Relaxed point defects in Cu2Al2Si5Se10 (C2)

Each is one defect in a periodic cell, named by the atoms that it adds and removes. Nearby atoms may have rearranged, and its site needn't be the most stable one. Unless it was free, the lattice is the bulk crystal's, which may come from another functional.

One Se vacancy (Al6Cu6Se29Si15, charge +1, atomic moments summing to 0.6 μB), relaxed in r2SCAN+rVV10:
56
Lattice="0 -10.6641 0 8.0532 0 8.0945 -8.0728 -5.332 8.1123" pbc="T T T"
Si 1.395 -9.295 1.453
Se 0.012 -2.731 2.445
Se -0.054 -7.953 2.625
Al -3.919 -11.973 4.047
Cu -1.368 -9.459 3.998
Cu 4.022 -9.204 4.048
Cu -1.371 -3.92 3.984
Al 1.177 -1.326 3.994
Al 1.407 -6.72 4.091
Cu 3.999 -4.336 4.385
Se -5.378 -10.664 5.428
Se -2.632 -7.932 5.374
Se -0.071 -5.35 5.437
Se 2.662 -2.567 5.445
Se -2.718 -13.381 5.542
Se 0.045 -10.575 5.547
Se 2.711 -8.04 5.64
Se -5.251 -5.332 5.613
Se 5.717 -5.351 5.802
Si 3.575 -5.993 6.141
Si -4.001 -9.279 6.629
Si -1.337 -11.981 6.722
Si 1.206 -3.871 6.677
Si -6.576 -6.775 6.83
Se -0.116 -13.338 8.083
Si -2.699 -10.607 8.095
Se -5.28 -8.117 8.123
Si -7.967 -5.347 8.097
Si 2.555 -5.174 8.094
Se 5.242 -2.668 8.134
Se -5.337 -13.404 8.154
Se -0.165 -7.977 8.155
Si 1.246 -6.683 9.426
Si 6.632 -1.338 9.395
Si -4.08 -12.003 9.46
Si -1.373 -9.301 9.597
Si 3.971 -3.94 9.57
Se 2.709 -8.072 10.517
Se -2.652 -13.388 10.625
Se 5.265 -10.574 10.551
Se 0.051 -10.699 10.729
Se -5.418 -10.625 10.728
Se 5.372 -5.392 10.671
Se -0.107 -5.305 10.688
Se -5.338 -5.373 10.797
Se 2.567 -13.376 10.933
Se -2.787 -8.122 11.001
Al -1.449 -11.972 12.098
Cu 1.349 -9.205 12.118
Al 3.906 -6.695 12.07
Al -1.244 -6.75 12.24
Cu 1.143 -4.164 12.422
Se -2.645 -15.939 13.555
Se 0.073 -12.989 13.681
Se 0.009 -8.115 13.753
Si -0.613 -15.09 14.135

One Se vacancy (Al6Cu6Se29Si15, charge -1, atomic moments summing to 0.5 μB), relaxed in r2SCAN+rVV10:
56
Lattice="0 -10.6641 0 8.0532 0 8.0945 -8.0728 -5.332 8.1123" pbc="T T T"
Si 1.331 -9.292 1.434
Se 0.018 -2.721 2.484
Se -0.01 -7.92 2.697
Al -3.904 -11.956 4.031
Cu -1.36 -9.41 4.037
Cu 3.995 -9.265 4.032
Cu -1.334 -3.932 4.027
Al 1.215 -1.339 4.018
Al 1.54 -6.712 4.122
Cu 4.047 -4.122 4.1
Se 5.33 -10.691 5.447
Se -2.668 -7.918 5.418
Se 0.004 -5.383 5.42
Se 2.72 -2.594 5.417
Se -2.72 -2.722 5.537
Se 0.045 -10.593 5.55
Se 2.692 -8.118 5.649
Se -5.329 -5.25 5.559
Se 5.427 -5.315 5.624
Si -4.059 -9.274 6.646
Si 1.355 -3.979 6.646
Si -1.309 -12.018 6.73
Si 6.47 -9.079 6.736
Si -6.72 -6.634 6.754
Si 4.288 -6.917 6.908
Si 7.972 -10.533 8.039
Se -5.416 -8.055 8.049
Si 2.739 -5.344 8.044
Se -0.044 -2.76 8.036
Se -5.365 -13.407 8.145
Si -2.702 -10.615 8.097
Se -0.013 -8.074 8.137
Se 5.378 -2.749 8.121
Si 1.296 -6.667 9.42
Si 6.661 -1.327 9.406
Si -4.078 -12.024 9.465
Si 4.026 -3.971 9.529
Si -1.346 -9.283 9.566
Se -2.664 -13.389 10.64
Se 5.301 -10.547 10.572
Se 2.725 -8.065 10.567
Se -0.072 -5.26 10.614
Se -5.419 -10.612 10.675
Se -5.379 -5.388 10.737
Se 5.386 -5.392 10.738
Se 2.651 -13.262 10.767
Se 0.017 -10.701 10.756
Se -2.731 -7.955 10.822
Cu 1.343 -9.219 12.123
Al 3.879 -6.661 12.115
Cu 1.304 -4.073 12.148
Al -1.467 -11.97 12.168
Al -1.246 -6.621 12.192
Se -0.012 -13.27 13.544
Se 2.649 -10.693 13.522
Se -0.038 -8.051 13.669

One interstitial Cu atom (Al6Cu7Se30Si15, charge +1), loosely relaxed in r2SCAN+rVV10:
58
Lattice="0 -10.6641 0 8.0532 0 8.0945 -8.0728 -5.332 8.1123" pbc="T T T"
Si 1.288 -9.288 1.474
Se 0.027 -2.762 2.442
Se 2.677 -10.662 2.717
Se -0.061 -7.879 2.654
Al 1.485 -6.644 4.044
Cu -1.325 -3.906 4.033
Al 1.179 -1.411 4.022
Al -3.918 -11.975 4.105
Cu -1.326 -9.403 4.051
Se -2.608 -7.884 5.429
Se -0.016 -5.372 5.422
Se 2.725 -2.639 5.371
Se 5.34 -0.047 5.443
Se -5.384 -10.661 5.526
Se 0.089 -10.601 5.538
Se -5.369 -5.279 5.515
Se 5.403 -5.256 5.54
Se 2.646 -8.065 5.564
Se -2.701 -2.735 5.586
Si 1.334 -3.963 6.632
Si -1.265 -12.013 6.727
Si -3.966 -9.253 6.653
Si 4.057 -6.675 6.732
Se 0.009 -2.729 8.05
Se -5.267 -13.606 8.137
Si -2.645 -10.624 8.102
Si 7.999 -10.604 8.091
Se 0.022 -8.09 8.144
Se 5.312 -8.069 8.056
Se -5.328 -7.929 8.08
Si 2.668 -5.286 8.104
Se 5.327 -2.72 8.136
Cu -4.948 -5.475 8.295
Si -4.005 -12.074 9.439
Si 6.623 -1.354 9.444
Si 1.293 -6.695 9.46
Si -1.306 -9.297 9.575
Si 4.005 -3.94 9.565
Se -5.436 -10.654 10.524
Se -2.592 -13.432 10.614
Se 2.717 -8.094 10.606
Se -0.066 -5.278 10.649
Se 5.305 -10.583 10.652
Se 2.63 -13.226 10.792
Se 0.04 -10.707 10.789
Se -2.728 -7.95 10.781
Se 5.378 -5.354 10.75
Cu -4.077 -9.474 12.089
Al 3.913 -6.684 12.1
Cu 1.289 -4.017 12.14
Cu -3.993 -14.535 12.171
Al -1.461 -11.987 12.156
Cu 1.349 -9.232 12.18
Al -1.237 -6.675 12.184
Se 0.025 -13.233 13.576
Se -0.071 -8.108 13.716
Si -1.405 -14.592 14.748
Si 1.309 -6.662 14.824

One interstitial Cu atom (Al6Cu7Se30Si15, charge -1), relaxed in r2SCAN+rVV10:
58
Lattice="0 -10.6641 0 8.0532 0 8.0945 -8.0728 -5.332 8.1123" pbc="T T T"
Si -1.29 -1.343 1.32
Si 1.098 -9.213 1.597
Se 0.074 -2.753 2.542
Se -2.617 -5.378 2.68
Se 2.63 -10.596 2.808
Se -0.093 -7.681 2.913
Al -3.82 -12.003 4.057
Cu -1.335 -9.365 4.113
Cu 4.043 -4.018 4.062
Cu -1.314 -3.912 4.083
Al 1.204 -1.354 4.094
Al 1.528 -6.564 4.188
Se -2.692 -7.909 5.463
Se -5.349 -5.329 5.509
Se 0.034 -5.295 5.54
Se 5.455 -5.245 5.533
Se 2.773 -2.534 5.474
Se 0.046 -10.588 5.606
Se 2.715 -8.062 5.62
Se -2.709 -2.762 5.624
Si -4.092 -9.294 6.622
Si 1.382 -3.876 6.719
Si -1.31 -12.007 6.783
Si 4.13 -6.664 6.76
Se -5.596 -8.08 7.94
Se 5.482 -8.009 8.049
Se 0.022 -13.323 8.123
Si -2.748 -10.62 8.09
Se -0.008 -8.052 8.112
Si -7.945 -5.311 8.08
Si 2.729 -5.269 8.113
Se 5.481 -2.784 8.139
Se -5.393 -13.57 8.24
Cu -5.617 -5.659 8.46
Si 1.312 -6.686 9.429
Si -4.13 -12.033 9.456
Si -1.378 -9.279 9.504
Si 4.101 -3.963 9.557
Se 2.788 -8.095 10.496
Se -2.663 -13.406 10.594
Se -0.016 -10.773 10.605
Se 5.417 -10.592 10.634
Se -0.033 -5.277 10.637
Se 2.718 -13.233 10.747
Se -5.418 -10.565 10.671
Se -2.789 -7.889 10.69
Cu 1.43 -9.402 11.915
Al -1.467 -11.991 12.097
Al -1.237 -6.725 12.117
Al 3.897 -6.683 12.082
Cu 1.382 -4.044 12.106
Cu -3.932 -14.554 12.224
Se -0.094 -8.359 13.381
Se 0.073 -13.213 13.477
Se 2.683 -10.746 13.473
Se -2.615 -5.38 13.57
Si 1.106 -6.757 14.59
Si -1.246 -14.601 14.756

One interstitial Cu atom (Al6Cu7Se30Si15, charge -3), loosely relaxed in r2SCAN+rVV10:
58
Lattice="0 -10.6641 0 8.0532 0 8.0945 -8.0728 -5.332 8.1123" pbc="T T T"
Si 1.209 -9.462 1.54
Se 0.102 -2.757 2.394
Se -0.056 -8.068 2.847
Se 2.655 -0.077 2.773
Cu -1.16 -4.183 3.783
Al -3.914 -12.021 3.996
Al 1.57 -6.734 4.026
Al 1.122 -1.401 4.103
Cu -1.363 -9.612 4.183
Se -2.668 -2.935 5.151
Se -2.596 -7.926 5.431
Se 0.061 -5.454 5.389
Se 2.732 -2.657 5.391
Se -5.267 -10.723 5.521
Se 5.425 -5.297 5.539
Se 5.416 -0.011 5.454
Se 2.72 -8.133 5.597
Se -5.313 -5.297 5.613
Se -0.116 -10.885 5.725
Si 1.391 -4.029 6.647
Si -3.912 -9.259 6.744
Si -6.674 -6.696 6.839
Si 4.102 -6.713 6.771
Si -1.573 -12.305 7.083
Cu -3.626 -13.324 7.335
Si 8.004 -10.667 8.116
Se -5.311 -8.056 8.088
Se 5.436 -8.058 8.078
Si 2.707 -5.315 8.083
Se 0.132 -2.953 8.134
Se 5.331 -2.832 8.136
Se -5.872 -13.442 8.172
Si -2.561 -10.44 8.196
Se 0.113 -8.054 8.18
Si -3.927 -12.021 9.197
Si 6.631 -1.416 9.383
Si 1.369 -6.679 9.471
Si 3.974 -3.998 9.537
Si -1.304 -9.158 9.588
Se -2.619 -13.438 10.531
Se -5.375 -10.709 10.584
Se 5.324 -10.611 10.585
Se 2.586 -13.258 10.723
Se 2.724 -8.112 10.667
Se 5.33 -5.495 10.66
Se 0.003 -5.314 10.708
Se -0.01 -10.667 10.798
Se -2.686 -7.864 10.891
Cu -3.968 -14.561 12.116
Al -1.526 -12.033 12.082
Cu -4.055 -9.474 12.106
Cu 1.373 -9.306 12.235
Al 3.905 -6.703 12.175
Cu 1.37 -4.071 12.201
Al -1.155 -6.68 12.272
Se 0.024 -13.23 13.507
Se -0.006 -8.122 13.772
Si -1.301 -14.601 14.796

One interstitial Cu atom (Al6Cu7Se30Si15, charge -2, atomic moments summing to 0.4 μB), loosely relaxed in r2SCAN+rVV10:
58
Lattice="0 -10.6641 0 8.0532 0 8.0945 -8.0728 -5.332 8.1123" pbc="T T T"
Si 1.228 -9.433 1.525
Se 0.097 -2.761 2.405
Se -0.06 -8.063 2.837
Se 2.674 -0.062 2.751
Cu -1.162 -4.171 3.811
Al -3.919 -12.018 3.994
Al 1.564 -6.755 4.038
Al 1.142 -1.387 4.081
Cu -1.367 -9.596 4.167
Se -2.653 -2.917 5.195
Se -2.605 -7.944 5.44
Se 0.049 -5.471 5.395
Se 2.711 -2.666 5.39
Se -5.282 -10.743 5.518
Se 5.425 -5.289 5.538
Se 5.409 -0.028 5.473
Se 2.717 -8.137 5.618
Se -5.292 -5.296 5.618
Se -0.093 -10.852 5.699
Si 1.353 -4.026 6.642
Si -3.934 -9.279 6.737
Si -6.658 -6.706 6.821
Si 4.109 -6.71 6.764
Si -1.566 -12.259 6.992
Cu -3.626 -13.293 7.372
Se -5.907 -13.386 8.149
Se -5.333 -8.074 8.1
Se 5.444 -8.042 8.077
Si 2.704 -5.316 8.085
Se -0.004 -2.955 8.093
Se 5.339 -2.814 8.119
Si 8.018 -0.018 8.113
Si -2.56 -10.474 8.209
Se 0.109 -8.033 8.165
Si -3.897 -12.05 9.258
Si 6.635 -1.423 9.391
Si 1.372 -6.689 9.48
Si 3.995 -3.988 9.535
Si -1.293 -9.141 9.591
Se -2.603 -13.46 10.581
Se -5.37 -10.738 10.585
Se 5.323 -10.617 10.583
Se 2.593 -13.268 10.724
Se 2.737 -8.119 10.662
Se 5.34 -5.483 10.67
Se 0.01 -5.314 10.71
Se -0.007 -10.668 10.783
Se -2.695 -7.868 10.889
Al -1.502 -12.024 12.098
Cu -4.064 -9.481 12.103
Cu -3.973 -14.579 12.151
Cu 1.38 -9.314 12.22
Al 3.911 -6.708 12.173
Cu 1.382 -4.078 12.202
Al -1.163 -6.677 12.269
Se 0.036 -13.238 13.508
Se 0.007 -8.123 13.756
Si -1.301 -14.605 14.786

One interstitial Al atom (Al7Cu6Se30Si15, charge +1), relaxed in r2SCAN+rVV10:
58
Lattice="0 -10.6641 0 8.0532 0 8.0945 -8.0728 -5.332 8.1123" pbc="T T T"
Si 1.305 -9.281 1.45
Se 0.006 -2.745 2.463
Se -0.056 -7.914 2.664
Cu 3.961 -4.106 4.019
Cu -1.358 -3.913 4.024
Al 1.174 -1.381 4.024
Al -3.937 -11.983 4.088
Cu -1.337 -9.42 4.06
Al 1.466 -6.657 4.05
Se -2.666 -7.909 5.417
Se -0.04 -5.376 5.417
Se 2.693 -2.606 5.412
Se -5.433 -10.693 5.485
Se 5.388 -5.246 5.546
Se 5.319 -0.04 5.452
Se 0.065 -10.605 5.568
Se 2.637 -8.074 5.564
Se -5.353 -5.266 5.574
Se -2.731 -2.744 5.577
Si -4.036 -9.289 6.63
Si 1.299 -3.961 6.634
Si -1.31 -12.019 6.735
Si 4.046 -6.682 6.73
Se -5.334 -13.492 8.134
Si -2.698 -10.62 8.096
Si 7.997 -10.606 8.093
Se 5.314 -8.061 8.058
Se -5.376 -7.994 8.058
Se -0.038 -8.04 8.13
Si 2.654 -5.282 8.089
Se -0.061 -2.759 8.053
Se 5.322 -2.724 8.132
Al -3.455 -5.617 8.321
Si -4.081 -12.031 9.445
Si 6.609 -1.347 9.446
Si 1.264 -6.673 9.451
Si -1.347 -9.284 9.553
Si 3.997 -3.946 9.557
Se -2.655 -13.395 10.616
Se -5.475 -10.61 10.572
Se 2.677 -8.079 10.595
Se 5.285 -10.578 10.65
Se 5.356 -5.371 10.748
Se -0.08 -5.258 10.664
Se 2.616 -13.246 10.79
Se -0.003 -10.696 10.76
Se -2.746 -7.938 10.804
Se -5.393 -5.367 10.768
Cu -4.039 -14.573 12.146
Al 3.867 -6.669 12.103
Al -1.491 -11.977 12.151
Cu 1.315 -9.243 12.153
Al -1.245 -6.652 12.204
Cu 1.295 -4.037 12.174
Se 0.003 -13.229 13.562
Se -0.077 -8.107 13.707
Si -1.409 -14.594 14.75
Si 1.295 -6.668 14.828

One interstitial Al atom (Al7Cu6Se30Si15, charge +3), relaxed in r2SCAN+rVV10:
58
Lattice="0 -10.6641 0 8.0532 0 8.0945 -8.0728 -5.332 8.1123" pbc="T T T"
Si 1.166 -9.206 1.471
Se 0.024 -2.784 2.403
Se -0.12 -7.816 2.667
Se -2.67 -5.342 2.683
Cu -1.301 -3.894 4.042
Al 1.169 -1.481 4.008
Al -3.911 -11.983 4.121
Cu -1.331 -9.402 4.066
Al 1.5 -6.619 4.054
Se 2.753 -2.645 5.342
Se -0.002 -5.36 5.43
Se 5.314 -0.054 5.439
Se 0.135 -10.604 5.501
Se 2.643 -8.083 5.539
Se -2.567 -7.861 5.486
Se 5.382 -5.264 5.505
Se -5.382 -10.655 5.556
Se -5.403 -5.346 5.612
Se -2.681 -2.735 5.601
Si -3.915 -9.286 6.634
Si 1.362 -3.96 6.636
Si -1.217 -12.017 6.717
Si 4.052 -6.684 6.721
Se -5.291 -13.59 8.122
Si -2.586 -10.619 8.095
Si 7.929 -10.603 8.092
Se 5.303 -8.067 8.055
Se 0.043 -8.05 8.139
Se -5.385 -7.94 8.084
Si 2.683 -5.291 8.114
Se 0.06 -2.708 8.052
Se 5.297 -2.703 8.135
Al -4.947 -5.461 8.223
Si -3.932 -12.051 9.461
Si 1.322 -6.697 9.483
Si 6.581 -1.364 9.469
Si -1.27 -9.272 9.562
Si 4.009 -3.939 9.575
Se -5.437 -10.672 10.473
Se -2.545 -13.455 10.591
Se 2.735 -8.103 10.648
Se -5.399 -15.941 10.733
Se 5.29 -10.57 10.671
Se -2.747 -7.938 10.732
Se 0.008 -5.287 10.742
Se 2.635 -13.237 10.824
Se 0.057 -10.696 10.778
Cu -4.087 -9.482 12.04
Cu -3.973 -14.518 12.145
Al -1.439 -11.978 12.146
Al 3.971 -6.712 12.11
Cu 1.342 -9.237 12.198
Al -1.281 -6.682 12.172
Cu 1.325 -3.982 12.222
Se 0.028 -13.209 13.61
Se -0.174 -8.205 13.707
Si -1.438 -14.575 14.723
Si 1.146 -6.755 14.797

One interstitial Si atom (Al6Cu6Se30Si16, charge +2), relaxed in r2SCAN+rVV10:
58
Lattice="0 -10.6641 0 8.0532 0 8.0945 -8.0728 -5.332 8.1123" pbc="T T T"
Si 1.345 -9.247 1.385
Se 0.006 -2.751 2.398
Se -0.007 -7.967 2.687
Cu 3.89 -4.164 4.044
Cu -1.338 -3.888 4
Al 1.12 -1.468 4.044
Al -3.936 -11.973 4.073
Cu -1.366 -9.428 4.066
Al 1.484 -6.649 4.057
Se -2.654 -7.873 5.408
Se -0.041 -5.367 5.398
Se 2.693 -2.609 5.417
Se -5.433 -10.666 5.484
Se 5.331 -10.674 5.476
Se 0.075 -10.604 5.541
Se 5.399 -5.226 5.534
Se 2.656 -8.066 5.571
Se -5.322 -5.243 5.55
Se -2.722 -2.734 5.553
Si -3.981 -9.294 6.589
Si 1.291 -3.965 6.639
Si -1.291 -12.028 6.709
Si 4.052 -6.653 6.734
Se -5.289 -13.493 8.095
Si -2.689 -10.637 8.063
Si 8.006 -10.576 8.08
Se -5.411 -8.042 8.091
Se -0.089 -7.984 8.093
Se 5.359 -7.997 8.053
Si 2.65 -5.269 8.091
Se -0.049 -2.745 8.052
Se 5.309 -2.697 8.113
Si -3.751 -6.295 9.068
Si -4.073 -12.039 9.424
Si 1.263 -6.668 9.436
Si 6.598 -1.321 9.418
Si -1.341 -9.284 9.48
Si 3.998 -3.926 9.549
Se -5.484 -10.621 10.539
Se -2.635 -13.392 10.591
Se 5.274 -10.561 10.628
Se 2.692 -8.076 10.553
Se -0.1 -5.239 10.62
Se 5.367 -5.353 10.727
Se 2.605 -13.239 10.785
Se -0.025 -10.622 10.767
Se -2.808 -7.949 10.821
Se -5.372 -5.386 10.806
Al -1.5 -11.963 12.13
Cu 1.349 -9.193 12.143
Al 3.869 -6.654 12.07
Cu -3.993 -14.542 12.155
Al -1.213 -6.568 12.228
Cu 1.288 -4.06 12.154
Se 0.021 -13.204 13.521
Se -0.05 -8.072 13.701
Si -1.381 -14.538 14.746
Si 1.313 -6.589 14.798

One interstitial Si atom (Al6Cu6Se30Si16, charge +4), relaxed in r2SCAN+rVV10:
58
Lattice="0 -10.6641 0 8.0532 0 8.0945 -8.0728 -5.332 8.1123" pbc="T T T"
Si 1.352 -9.41 1.593
Se 0.046 -2.776 2.431
Se -0.007 -7.918 2.62
Cu -1.314 -9.408 4.049
Cu 3.982 -9.234 4.043
Cu -1.368 -3.858 4.004
Al -3.912 -11.986 4.091
Al 1.469 -6.657 4.06
Al 1.228 -1.417 4.056
Se -2.652 -7.909 5.397
Se -0.053 -5.336 5.371
Se 2.759 -2.72 5.366
Se 5.245 -0.078 5.436
Se 0.085 -10.616 5.547
Se 2.602 -8.082 5.595
Se -5.208 -5.467 5.618
Se -2.726 -2.748 5.589
Se 5.491 -5.271 5.8
Si -4.059 -9.299 6.593
Si 1.305 -3.972 6.634
Si -1.267 -12.035 6.737
Si 6.494 -9.337 6.691
Si -6.707 -6.876 6.79
Si 3.988 -6.728 6.804
Si -2.648 -10.564 8.019
Si -8.002 -15.934 8.053
Se 5.211 -8.158 8.135
Se -5.352 -8.132 8.097
Se -0.085 -7.877 8.09
Si 2.626 -5.28 8.12
Se 0.004 -2.737 8.062
Se 5.245 -2.625 8.118
Se -5.109 -13.744 8.25
Si -4.031 -11.869 9.433
Si -1.328 -9.191 9.472
Si 1.233 -6.628 9.485
Si 3.976 -3.928 9.542
Si 6.576 -1.418 9.509
Se -2.718 -13.349 10.608
Se -5.446 -10.562 10.623
Se 5.312 -10.577 10.641
Se 2.626 -8.112 10.563
Se 5.425 -5.342 10.635
Se -0.027 -10.669 10.678
Se -2.738 -7.959 10.806
Se -5.317 -5.484 10.793
Se -0.05 -5.217 10.783
Se 2.609 -13.286 10.867
Al -1.915 -11.484 11.839
Al 4.016 -6.772 11.91
Cu 1.286 -9.274 12.148
Cu -3.887 -9.595 12.182
Al -1.255 -6.691 12.212
Cu 1.36 -4.066 12.38
Se 2.613 -10.734 13.55
Se -0.189 -13.143 13.59
Se -0.104 -8.167 13.717
Si 1.37 -14.404 14.718

One interstitial Si atom (Al6Cu6Se30Si16, charge -2), loosely relaxed in r2SCAN+rVV10:
58
Lattice="0 -10.6641 0 8.0532 0 8.0945 -8.0728 -5.332 8.1123" pbc="T T T"
Si 1.286 -9.267 1.417
Se 0.045 -2.682 2.38
Se -0.044 -7.907 2.694
Cu -1.291 -3.87 3.947
Cu -1.317 -9.437 4.043
Al 1.494 -6.652 4.04
Al 1.199 -1.34 3.981
Al -3.939 -11.995 4.076
Cu 3.912 -4.132 4.054
Se -2.593 -7.93 5.44
Se -0.015 -5.344 5.377
Se 2.673 -2.595 5.416
Se 5.366 -10.619 5.47
Se 2.715 -8.03 5.537
Se 5.423 -5.193 5.526
Se -2.704 -2.776 5.525
Se 0.052 -10.645 5.561
Se -5.373 -5.211 5.655
Si -3.896 -9.452 6.59
Si -1.281 -12.105 6.747
Si 4.056 -6.578 6.722
Si 1.319 -3.976 6.652
Si -6.736 -6.618 6.957
Si -2.638 -10.729 8.038
Se -5.412 -13.404 8.134
Si 7.934 -10.48 8.053
Se 0.431 -8.165 8.063
Se 5.332 -7.911 8.054
Si 2.678 -5.24 8.11
Se -0.026 -2.815 8.073
Se 5.338 -2.708 8.131
Se -4.929 -8.213 8.19
Si -2.837 -7.025 8.55
Si -1.55 -8.973 9.174
Si -4.064 -12.047 9.382
Si 6.62 -1.265 9.384
Si 1.391 -6.706 9.451
Si 4.008 -3.906 9.558
Se -2.639 -13.383 10.586
Se -5.445 -10.624 10.573
Se 5.273 -10.57 10.645
Se -0.039 -5.312 10.614
Se -0.154 -10.457 10.663
Se 2.771 -8.024 10.726
Se -5.401 -5.341 10.738
Se 2.599 -13.229 10.776
Se 5.334 -5.344 10.784
Se -2.809 -7.837 11.01
Al -1.472 -11.862 12.034
Cu -4.021 -14.567 12.104
Cu 1.223 -9.172 12.132
Cu 1.292 -4.095 12.166
Al -1.176 -6.604 12.277
Al 3.876 -6.594 12.259
Se -0.017 -13.181 13.461
Se 2.616 -10.658 13.488
Se -0.053 -8.029 13.778
Si -1.41 -14.471 14.774

One interstitial Si atom (Al6Cu6Se30Si16, charge +1, atomic moments summing to 0.4 μB), loosely relaxed in r2SCAN+rVV10:
58
Lattice="0 -10.6641 0 8.0532 0 8.0945 -8.0728 -5.332 8.1123" pbc="T T T"
Si 1.348 -9.276 1.369
Se 0 -2.74 2.405
Se 0.008 -7.977 2.678
Al 1.489 -6.647 4.045
Cu 3.91 -4.14 4.011
Cu -1.34 -3.885 4.007
Al 1.133 -1.451 4.035
Al -3.929 -11.971 4.081
Cu -1.378 -9.429 4.054
Se -2.64 -7.873 5.422
Se -0.028 -5.361 5.395
Se 2.699 -2.61 5.408
Se -5.407 -10.655 5.491
Se 5.336 -10.668 5.473
Se 0.061 -10.606 5.533
Se 5.382 -5.217 5.524
Se 2.659 -8.062 5.56
Se -5.357 -5.254 5.572
Se -2.715 -2.728 5.566
Si -3.948 -9.3 6.624
Si 1.308 -3.965 6.643
Si -1.288 -12.024 6.735
Si 4.042 -6.641 6.733
Se -5.272 -13.519 8.105
Si -2.667 -10.634 8.075
Si 7.979 -10.564 8.074
Se -5.393 -8.039 8.085
Se -0.035 -8.021 8.108
Se 5.348 -7.975 8.057
Si 2.652 -5.264 8.094
Se -0.025 -2.743 8.054
Se 5.312 -2.727 8.119
Si -3.814 -6.29 8.924
Si -4.075 -12.026 9.407
Si 1.274 -6.665 9.438
Si 6.591 -1.319 9.405
Si -1.333 -9.282 9.49
Si 3.997 -3.938 9.555
Se -5.486 -10.613 10.536
Se -2.647 -13.381 10.593
Se 5.264 -10.562 10.622
Se 2.695 -8.065 10.583
Se -0.095 -5.241 10.62
Se 2.614 -13.243 10.795
Se -0.021 -10.634 10.779
Se -2.782 -7.933 10.798
Se -5.364 -5.404 10.782
Se 5.359 -5.359 10.753
Cu -4.002 -14.557 12.142
Al -1.506 -11.962 12.135
Al 3.862 -6.651 12.108
Cu 1.342 -9.199 12.159
Al -1.219 -6.58 12.22
Cu 1.28 -4.063 12.161
Se 0.014 -13.203 13.528
Se -0.086 -8.077 13.692
Si -1.394 -14.529 14.761
Si 1.25 -6.593 14.815

One interstitial Si atom (Al6Cu6Se30Si16, charge +3, atomic moments summing to 0.7 μB), relaxed in r2SCAN+rVV10:
58
Lattice="0 -10.6641 0 8.0532 0 8.0945 -8.0728 -5.332 8.1123" pbc="T T T"
Si 1.345 -9.391 1.571
Se 0.031 -2.761 2.435
Se -0.009 -7.914 2.639
Cu -1.36 -3.878 4.007
Al 1.216 -1.408 4.034
Al -3.894 -11.988 4.082
Cu -1.301 -9.419 4.056
Cu 3.996 -9.237 4.05
Al 1.467 -6.658 4.074
Se -2.655 -7.932 5.399
Se -0.049 -5.35 5.394
Se 2.745 -2.71 5.357
Se 5.241 -0.103 5.433
Se 0.099 -10.616 5.558
Se 2.617 -8.08 5.596
Se -5.217 -5.472 5.577
Se -2.717 -2.747 5.589
Se 5.479 -5.246 5.825
Si -4.057 -9.314 6.601
Si 1.311 -3.97 6.634
Si -1.269 -12.028 6.733
Si 6.494 -9.345 6.674
Si -6.706 -6.852 6.782
Si 3.986 -6.719 6.814
Si -2.645 -10.572 8.039
Se -5.362 -8.134 8.085
Se 5.228 -8.146 8.125
Se -0.089 -7.891 8.094
Si 2.624 -5.275 8.129
Se 0.002 -2.734 8.058
Se 5.243 -2.644 8.132
Se -5.126 -13.672 8.255
Si -4.013 -11.891 9.46
Si -1.328 -9.198 9.486
Si 1.236 -6.639 9.481
Si 6.608 -1.372 9.454
Si 3.983 -3.934 9.554
Se 2.635 -8.134 10.538
Se -2.692 -13.343 10.65
Se -5.432 -10.572 10.641
Se 5.32 -10.578 10.644
Se -0.028 -10.67 10.695
Se 5.413 -5.358 10.661
Se -2.746 -7.958 10.805
Se -5.325 -5.454 10.796
Se -0.063 -5.231 10.762
Se 2.614 -13.285 10.868
Al -1.903 -11.485 11.885
Al 3.999 -6.797 11.923
Cu 1.299 -9.271 12.145
Cu -3.884 -9.589 12.191
Al -1.256 -6.699 12.212
Cu 1.345 -4.075 12.35
Se -0.242 -13.17 13.509
Se 2.621 -10.742 13.541
Se -0.096 -8.162 13.711
Si 1.353 -14.368 14.697
Si 0.027 -15.931 16.146

One interstitial Si atom (Al6Cu6Se30Si16, charge -1, atomic moments summing to 0.4 μB), loosely relaxed in r2SCAN+rVV10:
58
Lattice="0 -10.6641 0 8.0532 0 8.0945 -8.0728 -5.332 8.1123" pbc="T T T"
Si 1.326 -9.264 1.459
Se 0.053 -2.697 2.417
Se -0.027 -7.915 2.721
Cu -1.299 -3.886 3.967
Al 1.2 -1.34 4.014
Al -3.927 -11.99 4.058
Cu -1.331 -9.432 4.066
Al 1.51 -6.643 4.06
Cu 3.909 -4.14 4.088
Se -0.015 -5.353 5.388
Se 2.677 -2.591 5.445
Se 5.389 -10.627 5.481
Se -2.628 -7.93 5.451
Se 5.436 -5.208 5.541
Se -2.716 -2.771 5.52
Se 0.049 -10.635 5.581
Se 2.715 -8.041 5.562
Se -5.314 -5.197 5.612
Si -3.965 -9.434 6.581
Si -1.303 -12.092 6.737
Si 4.08 -6.607 6.734
Si 1.31 -3.975 6.659
Si -6.679 -6.568 6.855
Si -2.682 -10.72 8.034
Se -5.406 -13.408 8.141
Si 8.004 -10.507 8.079
Se -5.123 -8.101 8.089
Se 0.305 -8.118 8.062
Se 5.372 -7.945 8.06
Si 2.689 -5.254 8.104
Se -0.062 -2.815 8.068
Se 5.362 -2.703 8.128
Si -2.901 -6.987 8.54
Si -1.626 -8.961 9.188
Si -4.068 -12.05 9.408
Si 1.369 -6.702 9.443
Si 6.651 -1.29 9.4
Si 4.024 -3.914 9.545
Se -2.638 -13.388 10.597
Se -5.439 -10.608 10.579
Se 5.299 -10.571 10.632
Se -0.179 -10.452 10.643
Se -0.04 -5.31 10.629
Se 2.76 -8.046 10.678
Se 2.617 -13.234 10.761
Se -5.385 -5.351 10.775
Se 5.363 -5.353 10.753
Se -2.809 -7.841 11.025
Al -1.462 -11.866 12.036
Cu -4.01 -14.568 12.129
Cu 1.232 -9.204 12.098
Al 3.897 -6.619 12.188
Cu 1.309 -4.075 12.156
Al -1.165 -6.608 12.284
Se 0.009 -13.178 13.463
Se 2.599 -10.686 13.474
Se 0.021 -8.033 13.789
Si -1.361 -14.491 14.764
